Relaxed surfaces of W3B2 (P4/mbm)

Miller indices refer to the conventional cell with roughly a = 6.0 Å, c = 3.1 Å. A slab's termination, or an adsorbate's site, needn't be the most stable one. Unless it was free, the lattice is the bulk crystal's, which may come from another functional.

A (201) slab (20 B and 30 W atoms), relaxed in LDA:
50
Lattice="5.978 0 0 0 8.6499 0 0 0 24.3927" pbc="T T F"
B 5.26 0.572 7.479
B 3.707 4.897 7.479
W 4.15 2.612 7.735
W 4.817 6.937 7.735
W 2.993 0.216 7.869
W 5.974 4.541 7.869
B 2.31 4.006 8.073
B 0.679 8.331 8.073
W 0.966 1.996 8.264
W 2.023 6.321 8.264
B 5.312 2.903 9.591
B 3.655 7.228 9.591
W 4.901 0.566 9.767
W 4.066 4.891 9.767
W 2.978 2.459 10.009
W 0.011 6.784 10.009
W 1.007 4.268 10.357
W 1.982 8.593 10.357
B 0.674 1.948 10.518
B 2.315 6.273 10.518
B 3.66 0.862 11.715
B 5.307 5.187 11.715
W 4.94 2.86 11.873
W 4.027 7.185 11.873
W 0 0.387 12.196
W 2.989 4.712 12.196
W 1.951 2.239 12.52
W 1.038 6.564 12.52
B 0.671 4.237 12.678
B 2.318 8.562 12.678
B 3.663 3.151 13.874
B 5.304 7.476 13.874
W 3.996 0.831 14.036
W 4.971 5.156 14.036
W 5.967 2.64 14.384
W 3 6.965 14.384
W 1.077 0.208 14.625
W 1.912 4.532 14.625
B 2.323 2.196 14.802
B 0.666 6.521 14.802
W 3.955 3.103 16.129
W 5.012 7.428 16.129
B 5.299 1.092 16.32
B 3.668 5.417 16.32
W 2.985 0.558 16.524
W 0.004 4.883 16.524
W 1.161 2.487 16.657
W 1.828 6.811 16.657
B 0.718 0.202 16.914
B 2.271 4.527 16.914

A (201) slab with W3 beyond the crystal's formula (38 B and 60 W atoms), relaxed in LDA:
98
Lattice="5.978 0 0 0 17.2998 0 0 0 24.3927" pbc="T T F"
B 3.703 4.916 7.486
B 5.264 9.222 7.489
B 3.704 13.55 7.466
W 4.079 2.64 7.724
W 4.83 6.939 7.745
W 4.155 11.26 7.744
W 4.806 15.552 7.715
W 2.972 0.194 7.895
W 0.001 4.52 7.862
W 2.998 8.859 7.886
W 5.971 13.21 7.868
B 2.3 4.014 8.025
B 0.689 8.331 8.067
B 2.308 12.652 8.075
W 1.025 2.026 8.317
W 2.016 6.32 8.264
W 0.967 10.647 8.266
W 2.033 14.953 8.281
B 0.742 16.966 8.34
W 4.954 0.586 9.65
B 5.31 2.895 9.564
B 3.655 7.229 9.592
B 5.321 11.552 9.597
B 3.673 15.883 9.576
W 4.07 4.887 9.767
W 4.908 9.214 9.78
W 4.062 13.528 9.765
W 2.976 2.453 9.995
W 0.011 6.782 10.016
W 2.985 11.107 10.012
W 0.01 15.426 9.996
W 0.996 4.276 10.37
W 1.977 8.592 10.367
W 1.01 12.913 10.361
W 1.98 17.234 10.376
B 0.674 1.966 10.538
B 2.317 6.271 10.515
B 0.677 10.597 10.521
B 2.324 14.918 10.524
B 3.686 0.863 11.688
B 5.302 5.187 11.711
B 3.662 9.516 11.708
B 5.304 13.831 11.716
W 4.935 2.857 11.865
W 4.022 7.192 11.875
W 4.947 11.509 11.88
W 4.031 15.843 11.866
W 5.974 0.388 12.166
W 2.989 4.712 12.196
W 0.004 9.036 12.226
W 2.989 13.362 12.196
W 1.956 2.232 12.517
W 1.044 6.566 12.528
W 1.947 10.881 12.527
W 1.031 15.214 12.512
B 0.676 4.236 12.682
B 2.292 8.561 12.705
B 0.674 12.892 12.677
B 2.316 17.208 12.685
B 3.661 3.153 13.877
B 5.304 7.458 13.855
B 3.654 11.805 13.869
B 5.301 16.126 13.871
W 4.001 0.832 14.026
W 4.982 5.148 14.023
W 3.998 9.489 14.017
W 4.968 13.81 14.032
W 5.967 2.641 14.377
W 3.002 6.971 14.398
W 5.968 11.297 14.397
W 2.993 15.617 14.381
W 1.07 0.21 14.613
W 1.908 4.537 14.626
W 1.916 13.196 14.628
W 1.024 8.838 14.743
B 2.323 2.194 14.8
B 0.668 6.529 14.829
B 2.305 10.84 14.816
B 0.657 15.172 14.796
W 3.962 3.104 16.129
W 4.953 7.398 16.076
B 5.236 9.758 16.053
W 3.945 11.77 16.111
W 5.011 16.077 16.127
B 5.289 1.093 16.326
B 3.67 14.071 16.318
B 3.678 5.41 16.368
W 2.98 0.564 16.506
W 5.977 4.903 16.53
W 3.006 9.23 16.498
W 0.007 13.514 16.525
W 1.148 2.485 16.648
W 1.823 15.464 16.648
W 1.899 6.783 16.669
W 1.172 11.172 16.677
B 0.714 0.202 16.904
B 2.275 4.507 16.907
B 2.274 13.174 16.927

A (201) slab with W5 beyond the crystal's formula (38 B and 62 W atoms), relaxed in LDA:
100
Lattice="5.978 0 0 0 17.2998 0 0 0 27.008" pbc="T T F"
W 3.588 15.885 8.064
B 5.271 2.86 8.786
B 3.704 7.157 8.786
B 5.257 11.453 8.771
W 4.843 0.598 9.041
W 4.147 4.879 9.045
W 4.815 9.186 9.046
W 4.142 13.457 9.031
W 5.949 15.44 9.123
W 3.009 2.473 9.178
W 5.976 6.801 9.177
W 2.988 11.105 9.169
B 0.708 1.974 9.33
B 2.305 6.265 9.368
B 0.678 10.573 9.364
W 0.977 4.27 9.571
W 2.02 8.568 9.573
W 0.939 12.874 9.583
B 2.275 14.863 9.591
W 1.95 17.256 9.579
B 3.644 0.842 10.889
B 5.319 5.168 10.896
B 3.651 9.487 10.898
B 5.317 13.826 10.881
W 4.046 15.816 10.995
W 4.898 2.837 11.083
W 4.066 7.147 11.075
W 4.903 11.476 11.074
W 0.012 0.405 11.349
W 2.978 4.721 11.318
W 0.006 9.042 11.32
W 2.976 13.357 11.329
W 1.986 2.214 11.678
W 1.009 6.533 11.667
W 1.983 10.844 11.672
W 1.025 15.185 11.651
B 0.674 4.212 11.826
B 2.312 8.53 11.826
B 0.673 12.857 11.829
B 2.315 17.197 11.838
B 3.662 3.123 13.024
B 5.307 7.447 13.023
B 3.661 11.765 13.02
B 5.285 16.095 13.006
W 4.022 0.791 13.174
W 4.939 5.122 13.18
W 4.025 9.44 13.183
W 4.949 13.788 13.162
W 0.001 2.648 13.509
W 2.989 6.971 13.504
W 5.977 11.294 13.499
W 2.989 15.621 13.504
W 1.029 0.154 13.846
W 1.953 4.502 13.825
W 1.039 8.82 13.828
W 1.956 13.151 13.834
B 2.317 2.177 13.988
B 0.671 6.495 13.985
B 2.316 10.819 13.984
B 0.693 15.147 14.002
B 5.305 1.085 15.179
B 3.666 5.412 15.182
B 5.304 9.73 15.182
B 3.663 14.045 15.17
W 3.995 3.098 15.336
W 4.969 7.409 15.341
W 3.992 11.728 15.33
W 4.953 16.057 15.357
W 3.002 0.586 15.68
W 5.972 4.9 15.688
W 3 9.221 15.69
W 5.966 13.538 15.659
W 1.075 2.466 15.934
W 1.912 6.795 15.933
W 1.08 11.105 15.925
W 1.932 15.426 16.013
B 0.661 0.116 16.127
B 2.327 4.455 16.11
B 0.659 8.774 16.112
B 2.334 13.1 16.119
W 5.039 1.068 17.425
W 3.958 5.374 17.435
W 5.001 9.673 17.437
W 4.028 13.986 17.429
B 3.703 16.378 17.418
B 5.3 3.37 17.644
B 3.673 7.677 17.641
B 5.27 11.969 17.678
W 2.99 2.837 17.839
W 0.002 7.141 17.831
W 2.969 11.47 17.83
W 0.029 15.802 17.885
W 1.836 0.485 17.977
W 1.164 4.756 17.962
W 1.831 9.063 17.963
W 1.135 13.344 17.967
B 0.721 2.489 18.237
B 2.274 6.785 18.222
B 0.707 11.082 18.222
W 2.39 15.357 18.944

A (201) slab with B2W2 beyond the crystal's formula (42 B and 62 W atoms), relaxed in LDA:
104
Lattice="8.6499 0 0 0 11.956 0 0 0 27.008" pbc="T T F"
W 6.197 9.929 7.634
B 4.163 9.543 7.787
B 7.167 8.267 8.689
B 2.826 0.749 8.776
B 7.161 2.264 8.797
B 2.844 6.684 8.805
W 0.549 1.175 9.028
W 4.879 1.844 9.049
W 0.566 7.103 9.041
W 4.882 7.815 8.966
W 2.486 8.965 9.089
W 6.79 11.941 9.125
W 2.483 2.996 9.192
W 6.812 5.968 9.19
B 6.274 3.666 9.4
B 1.949 5.292 9.39
B 1.943 11.304 9.426
W 8.618 9.91 9.546
W 4.245 11 9.465
W 8.579 3.946 9.571
W 4.262 5.013 9.581
B 6.296 9.622 9.753
B 5.168 0.671 10.894
B 0.843 2.323 10.896
B 5.162 6.656 10.902
B 0.848 8.298 10.888
W 7.157 7.888 11.034
W 2.83 1.066 11.076
W 7.159 1.932 11.095
W 2.833 7.052 11.074
W 4.722 2.991 11.333
W 0.399 5.968 11.322
W 4.699 8.975 11.321
W 0.388 11.948 11.291
W 2.215 9.993 11.645
W 2.213 4 11.661
W 6.528 4.975 11.663
W 6.527 10.963 11.668
B 8.539 3.664 11.827
B 4.206 5.302 11.829
B 8.559 9.637 11.807
B 4.214 11.272 11.811
B 7.454 0.681 13.015
B 3.121 2.319 13.034
B 7.439 6.65 13.027
B 3.115 8.297 13.023
W 5.119 1.041 13.199
W 0.809 1.952 13.175
W 5.129 7.021 13.188
W 0.784 7.926 13.172
W 2.646 0 13.504
W 6.979 2.985 13.526
W 2.646 5.978 13.504
W 6.963 8.971 13.482
W 4.509 4.03 13.836
W 0.164 4.935 13.82
W 4.483 10.004 13.833
W 0.173 10.915 13.809
B 2.178 3.659 13.985
B 6.503 5.306 13.981
B 2.172 9.637 13.974
B 6.488 11.275 13.993
B 1.078 0.684 15.197
B 5.384 2.319 15.201
B 1.086 6.654 15.179
B 5.403 8.292 15.181
W 7.415 0.993 15.34
W 7.414 6.981 15.345
W 3.079 7.956 15.347
W 3.077 1.963 15.363
W 4.904 0.009 15.717
W 0.593 2.981 15.687
W 4.893 5.988 15.686
W 0.57 8.965 15.675
W 2.459 4.904 15.934
W 6.784 10.024 15.913
W 2.463 10.89 15.932
W 6.785 4.068 15.974
B 4.444 3.658 16.12
B 0.13 5.3 16.106
B 4.449 9.633 16.112
B 0.124 11.285 16.114
B 7.646 2.334 17.255
W 1.031 6.943 17.427
W 5.363 8.01 17.437
W 1.047 0.956 17.543
W 5.324 2.046 17.463
B 3.35 0.652 17.582
B 3.343 6.664 17.618
B 7.668 8.29 17.608
W 7.13 5.988 17.818
W 2.809 8.96 17.816
W 7.152 0.015 17.883
W 2.806 2.991 17.919
W 0.411 4.141 18.042
W 4.726 4.853 17.967
W 0.414 10.113 17.959
W 4.743 10.781 17.98
B 2.448 5.272 18.203
B 6.781 9.692 18.211
B 2.466 11.207 18.233
B 6.775 3.689 18.319
B 1.129 2.413 19.221
W 7.745 2.027 19.374

A (201) slab with W2 beyond the crystal's formula (40 B and 62 W atoms), relaxed in LDA:
102
Lattice="8.6499 0 0 0 11.956 0 0 0 27.008" pbc="T T F"
W 5.923 9.946 7.73
B 7.154 8.314 8.698
B 2.84 0.731 8.764
B 7.168 2.261 8.798
B 2.852 6.708 8.792
W 0.563 1.165 9.031
W 4.883 1.832 9.038
W 0.566 7.125 9.041
W 4.871 7.857 8.998
W 2.471 8.977 9.14
W 6.8 11.922 9.123
W 2.489 2.994 9.18
W 6.803 5.989 9.184
B 1.946 11.285 9.338
B 6.275 3.669 9.393
B 1.95 5.302 9.372
W 8.612 9.933 9.535
W 4.25 10.961 9.466
W 8.576 3.959 9.564
W 4.26 5.019 9.57
B 6.276 9.621 9.777
B 5.157 0.66 10.886
B 0.842 2.329 10.886
B 5.162 6.657 10.894
B 0.847 8.304 10.89
W 7.158 7.903 11.035
W 2.824 1.075 11.072
W 7.158 1.929 11.084
W 2.824 7.05 11.072
W 4.724 2.995 11.32
W 0.395 5.974 11.321
W 0.394 11.95 11.297
W 4.692 8.969 11.357
W 2.211 4.001 11.652
W 6.528 4.979 11.654
W 2.201 9.976 11.671
W 6.532 10.964 11.675
B 8.54 3.668 11.818
B 4.205 5.305 11.823
B 8.549 9.641 11.812
B 4.207 11.275 11.814
B 7.46 0.684 13.012
B 3.125 2.317 13.017
B 7.44 6.652 13.03
B 3.111 8.29 13.036
W 5.122 1.043 13.189
W 0.807 1.948 13.165
W 5.128 7.02 13.189
W 0.783 7.927 13.176
W 2.646 0 13.504
W 6.98 2.986 13.512
W 2.646 5.978 13.504
W 6.962 8.97 13.496
W 4.509 4.029 13.832
W 0.164 4.936 13.819
W 4.485 10.008 13.843
W 0.171 10.913 13.819
B 2.181 3.666 13.972
B 6.502 5.304 13.978
B 2.167 9.639 13.991
B 6.483 11.272 13.996
B 1.086 0.681 15.194
B 5.393 2.315 15.196
B 1.087 6.651 15.185
B 5.402 8.288 15.19
W 7.41 0.992 15.333
W 3.092 1.98 15.338
W 7.415 6.977 15.354
W 3.081 7.955 15.356
W 4.898 0.006 15.711
W 0.601 2.987 15.651
W 4.897 5.982 15.687
W 0.568 8.961 15.688
W 2.468 4.906 15.936
W 6.785 10.027 15.924
W 2.468 10.881 15.936
W 6.785 4.053 15.973
B 4.445 3.652 16.118
B 0.131 5.299 16.114
B 4.45 9.627 16.122
B 0.135 11.296 16.122
B 7.666 2.335 17.231
W 1.032 6.937 17.438
W 5.366 7.997 17.444
W 1.042 0.995 17.542
W 5.33 2.023 17.473
B 3.342 6.654 17.636
B 7.667 8.287 17.615
B 3.346 0.671 17.67
W 7.139 5.967 17.824
W 2.804 8.962 17.828
W 7.142 0.035 17.885
W 2.821 2.979 17.868
W 0.421 4.099 18.01
W 4.726 4.831 17.968
W 0.409 10.124 17.97
W 4.73 10.792 17.977
B 2.44 5.248 18.216
B 6.774 9.695 18.21
B 2.452 11.225 18.244
B 6.789 3.642 18.31
W 8.019 2.011 19.278

A (201) slab with B2W beyond the crystal's formula (44 B and 64 W atoms), relaxed in LDA:
108
Lattice="8.6499 0 0 0 11.956 0 0 0 27.008" pbc="T T F"
W 6.257 9.975 7.63
W 1.934 10.953 7.632
B 4.08 9.617 7.678
B 8.406 11.307 7.678
B 2.826 0.713 8.67
B 7.152 8.257 8.669
B 7.172 2.29 8.801
B 2.848 6.68 8.801
W 0.538 1.105 8.937
W 4.868 7.865 8.941
W 4.885 1.89 9.047
W 0.56 7.084 9.046
W 6.784 0.022 9.105
W 2.461 8.945 9.105
W 2.476 3.003 9.2
W 6.807 5.967 9.186
B 6.274 3.687 9.381
B 1.953 5.287 9.383
W 8.603 9.913 9.459
W 4.275 11.013 9.458
W 8.58 3.943 9.566
W 4.264 5.029 9.564
B 6.285 9.647 9.745
B 1.957 11.272 9.747
B 5.168 0.666 10.879
B 0.84 2.305 10.884
B 5.164 6.666 10.885
B 0.84 8.298 10.883
W 2.83 1.051 11.036
W 7.152 7.911 11.03
W 7.165 1.941 11.088
W 2.838 7.028 11.085
W 0.37 0.001 11.313
W 4.726 2.991 11.323
W 0.395 5.972 11.324
W 4.689 8.974 11.313
W 2.217 3.99 11.651
W 6.526 4.986 11.663
W 2.212 9.976 11.673
W 6.549 10.946 11.665
B 8.543 3.668 11.823
B 4.218 5.304 11.819
B 8.556 9.649 11.806
B 4.231 11.269 11.808
B 7.457 0.684 13.017
B 3.125 2.314 13.007
B 7.435 6.656 13.025
B 3.117 8.285 13.032
W 5.115 1.046 13.182
W 0.82 1.948 13.186
W 5.135 7.022 13.183
W 0.781 7.919 13.178
W 2.646 0 13.504
W 6.981 2.984 13.511
W 2.646 5.978 13.504
W 6.961 8.972 13.497
W 4.512 4.037 13.83
W 0.157 4.934 13.825
W 4.472 10.008 13.822
W 0.177 10.91 13.826
B 2.175 3.671 13.976
B 6.507 5.3 13.983
B 2.167 9.642 14.001
B 6.485 11.272 13.991
B 1.061 0.687 15.2
B 5.386 2.307 15.202
B 1.075 6.652 15.189
B 5.399 8.288 15.185
W 7.393 1.01 15.343
W 3.08 1.98 15.335
W 7.416 6.97 15.345
W 3.075 7.966 15.357
W 4.922 -0.001 15.695
W 0.603 2.982 15.695
W 4.898 5.984 15.684
W 0.566 8.965 15.685
W 2.454 4.928 15.923
W 6.777 10.015 15.92
W 6.79 4.045 15.978
W 2.463 10.905 15.972
B 4.452 3.658 16.125
B 0.128 5.29 16.123
B 4.452 9.651 16.124
B 0.124 11.29 16.13
B 3.335 0.684 17.261
B 7.657 2.309 17.263
W 1.028 6.927 17.444
W 5.362 8.013 17.442
W 5.339 2.043 17.549
W 1.018 0.943 17.55
B 3.339 6.67 17.625
B 7.668 8.269 17.627
W 7.135 5.989 17.822
W 2.817 8.953 17.808
W 2.831 3.011 17.903
W 7.159 11.934 17.903
W 4.732 4.872 17.963
W 0.407 10.066 17.961
W 0.424 4.091 18.067
W 4.755 10.851 18.071
B 2.445 5.276 18.207
B 6.77 9.666 18.207
B 6.79 3.699 18.339
B 2.466 11.243 18.338
B 5.537 0.649 19.33
B 1.212 2.339 19.331
W 3.358 1.003 19.376
W 7.685 1.981 19.378

A (201) slab with B2 beyond the crystal's formula (42 B and 60 W atoms), relaxed in LDA:
102
Lattice="8.6499 0 0 0 11.956 0 0 0 26.6903" pbc="T T F"
B 6.586 11.359 7.985
B 0.619 0.763 8.608
B 4.916 2.296 8.643
B 0.574 6.696 8.63
B 4.88 8.214 8.636
W 6.989 1.274 8.84
B 8.256 11.276 8.819
W 2.64 1.849 8.874
W 6.946 7.116 8.897
W 2.609 7.788 8.875
W 4.594 0.016 8.953
W 0.253 3.038 9.014
W 4.549 5.978 9.031
W 0.244 8.967 8.994
B 4.018 3.686 9.22
B 8.343 5.316 9.251
B 4.007 9.625 9.304
W 6.328 3.986 9.435
W 2.012 5.012 9.41
W 6.342 9.842 9.383
W 1.951 11.03 9.363
B 2.924 0.658 10.712
B 2.908 6.649 10.737
B 7.227 2.351 10.79
B 7.25 8.26 10.765
W 0.549 1.104 10.902
W 4.913 1.906 10.909
W 0.572 7.045 10.919
W 4.889 7.895 10.93
W 2.444 8.987 11.13
W 6.793 0.007 11.168
W 2.468 2.989 11.156
W 6.789 5.971 11.18
W 8.604 4.003 11.518
W 4.273 4.962 11.507
W 8.563 9.955 11.506
W 4.289 10.931 11.462
B 1.931 11.287 11.622
B 6.281 3.671 11.685
B 1.956 5.307 11.665
B 6.272 9.652 11.692
B 5.192 0.672 12.871
B 0.863 2.311 12.863
B 5.183 6.647 12.873
B 0.855 8.299 12.858
W 2.866 1.027 13.006
W 2.861 7.022 13.01
W 7.176 7.924 13.039
W 7.19 1.947 13.058
W 0.387 0 13.345
W 4.717 2.982 13.338
W 0.387 5.978 13.345
W 4.706 8.974 13.352
W 2.234 10.009 13.633
W 2.247 4.032 13.651
W 6.562 4.934 13.68
W 6.558 10.929 13.684
B 8.569 3.657 13.832
B 4.241 5.309 13.817
B 8.561 9.645 13.828
B 4.231 11.284 13.819
B 3.152 2.304 14.999
B 7.467 6.649 15.026
B 3.143 8.285 15.006
B 7.493 0.669 15.068
W 5.134 1.025 15.228
W 0.861 2.001 15.185
W 5.151 6.994 15.183
W 0.82 7.953 15.173
W 2.635 5.985 15.51
W 6.956 8.967 15.534
W 2.63 11.949 15.523
W 6.98 2.969 15.56
W 4.535 4.061 15.76
W 0.202 4.911 15.771
W 4.511 10.05 15.782
W 0.225 10.852 15.788
B 2.174 3.696 15.925
B 2.197 9.606 15.9
B 6.516 5.307 15.953
B 6.5 11.298 15.978
W 7.473 0.926 17.327
W 3.081 2.114 17.307
W 7.412 6.944 17.28
W 3.096 7.97 17.255
B 5.416 2.331 17.386
B 1.081 6.64 17.439
B 5.406 8.27 17.47
W 0.53 2.989 17.697
W 4.875 5.978 17.659
W 0.521 8.918 17.676
W 4.83 11.94 17.738
W 6.814 4.168 17.815
W 2.478 4.841 17.793
W 6.783 10.107 17.816
W 2.435 10.682 17.85
B 1.168 0.68 17.872
B 4.508 9.66 18.047
B 4.544 3.742 18.054
B 0.2 5.26 18.061
B 0.155 11.193 18.083
B 2.837 0.597 18.705

A (201) slab with B2 beyond the crystal's formula (42 B and 60 W atoms), relaxed in LDA:
102
Lattice="5.978 0 0 0 17.2998 0 0 0 28.7133" pbc="T T F"
B 0.604 15.222 8.935
B 5.221 0.612 9.628
B 3.695 4.892 9.639
B 5.255 9.227 9.633
B 3.728 13.554 9.668
B 0.688 16.905 9.735
W 4.129 2.619 9.893
W 4.813 6.937 9.896
W 4.166 11.282 9.878
W 4.754 15.645 9.869
W 2.944 0.25 10.014
W 5.961 4.527 10.036
W 2.99 8.882 10.021
W 0.004 13.257 9.953
B 2.287 4 10.239
B 0.68 8.338 10.224
B 2.335 12.672 10.323
W 0.939 1.949 10.384
W 2.015 6.32 10.424
W 0.955 10.655 10.405
W 2.058 15.011 10.412
B 5.307 2.901 11.743
B 3.649 7.227 11.748
B 5.322 11.582 11.721
B 3.664 15.893 11.821
W 4.884 0.555 11.928
W 4.058 4.888 11.926
W 4.901 9.216 11.92
W 4.057 13.566 11.928
W 2.983 11.111 12.141
W 2.97 2.447 12.165
W 0.006 6.783 12.166
W 5.97 15.445 12.206
W 1.009 4.262 12.516
W 1.979 8.593 12.506
W 1.032 12.951 12.47
W 1.994 17.228 12.555
B 0.666 1.931 12.653
B 2.312 6.275 12.679
B 0.672 10.606 12.651
B 2.298 14.932 12.721
B 3.665 0.857 13.884
B 5.304 5.188 13.873
B 3.658 9.51 13.856
B 5.311 13.836 13.893
W 4.942 2.864 14.029
W 4.03 7.193 14.038
W 4.94 11.518 14
W 4.038 15.817 14.081
W 5.975 0.381 14.358
W 2.989 4.712 14.357
W 0.003 9.043 14.356
W 2.989 13.362 14.357
W 1.94 10.906 14.632
W 1.948 2.23 14.676
W 1.036 6.56 14.684
W 1.038 15.205 14.714
B 0.674 4.235 14.841
B 2.313 8.566 14.83
B 0.667 12.887 14.82
B 2.32 17.214 14.858
B 3.666 3.149 16.034
B 3.68 11.791 15.992
B 5.312 7.493 16.06
B 5.306 16.117 16.062
W 3.999 0.831 16.207
W 4.969 5.161 16.198
W 3.984 9.496 16.159
W 4.946 13.773 16.243
W 5.972 2.641 16.547
W 3.008 6.977 16.548
W 0.008 11.278 16.508
W 2.995 15.612 16.572
W 1.077 0.208 16.793
W 1.92 4.535 16.788
W 1.094 8.869 16.786
W 1.921 13.157 16.785
B 2.314 10.831 16.893
B 2.329 2.197 16.966
B 0.671 6.523 16.97
B 0.656 15.142 16.993
W 3.964 3.104 18.289
W 5.039 7.475 18.329
W 3.92 11.713 18.301
W 5.023 16.069 18.308
B 3.643 14.052 18.39
B 5.298 1.086 18.489
B 3.691 5.423 18.475
W 2.988 0.542 18.692
W 0.017 4.897 18.677
W 3.034 9.174 18.7
W 1.165 2.487 18.817
W 1.849 6.805 18.82
W 1.224 11.078 18.844
W 5.975 13.466 18.76
W 1.812 15.441 18.835
B 5.29 9.818 18.978
B 2.251 13.17 19.045
B 0.723 0.197 19.08
B 2.283 4.531 19.075
B 0.757 8.812 19.085
B 5.374 11.502 19.778
